Relaxed surfaces of GePb3S4 (Pm)

Miller indices refer to the conventional cell with roughly a = 11.6 Å, b = 4.1 Å, c = 4.3 Å, beta = 90.5°. A slab's termination, or an adsorbate's site, needn't be the most stable one. Unless it was free, the lattice is the bulk crystal's, which may come from another functional.

A (100) slab (GePb3S4), relaxed in r2SCAN with the first 4 atoms held:
8
Lattice="4.0529 0 0 0 4.3679 0 0 0 23.0249" pbc="T T F"
S 0 1.84 9.858
Pb 2.026 3.739 10.202
Ge 0 0.547 13.024
S 2.026 2.047 13.128
Pb 0 1.563 7.2
S 2.026 4.011 7.506
S 0 0.106 15.401
Pb 2.026 2.577 15.73

A (100) slab (GePb3S4), relaxed in r2SCAN with the first 4 atoms held:
8
Lattice="4.0529 0 0 0 4.3679 0 0 0 23.1845" pbc="T T F"
S 0 0.132 9.564
Pb 2.026 2.644 10.001
Pb 0 1.436 12.983
S 2.026 3.906 13.182
Ge 0 0.586 7.212
S 2.026 2.103 7.375
S 0 1.718 15.661
Pb 2.026 3.666 15.867
